Relaxed structures from a DFT study of gaseous AsF2Cl; name: chlorodifluoroarsine

They can include metastable forms and fragments. An ion may have rearranged or come apart. Learned potentials proposed many of the starting structures.

The neutral form of AsF2Cl (1 As, 1 Cl and 2 F atoms, singlet), relaxed in ωB97X-D3(BJ):
4
pbc="F F F"
As -0.259 -0.656 -0.086
F -1.164 0.416 0.914
F -0.268 0.368 -1.472
Cl 1.691 -0.127 0.644

The cation of AsF2Cl (1 As, 1 Cl and 2 F atoms, charge +1, doublet), relaxed in ωB97X-D3(BJ):
4
pbc="F F F"
As -0.175 -0.458 -0.085
F -1.26 0.312 0.917
F -0.291 0.394 -1.512
Cl 1.726 -0.248 0.68

The anion of AsF2Cl (1 As, 1 Cl and 2 F atoms, charge -1, doublet), relaxed in ωB97X-D3(BJ):
4
pbc="F F F"
As 0.226 0.137 -0.442
F -1.038 -0.187 0.737
F -1.099 0.626 -1.651
Cl 1.911 -0.577 1.357
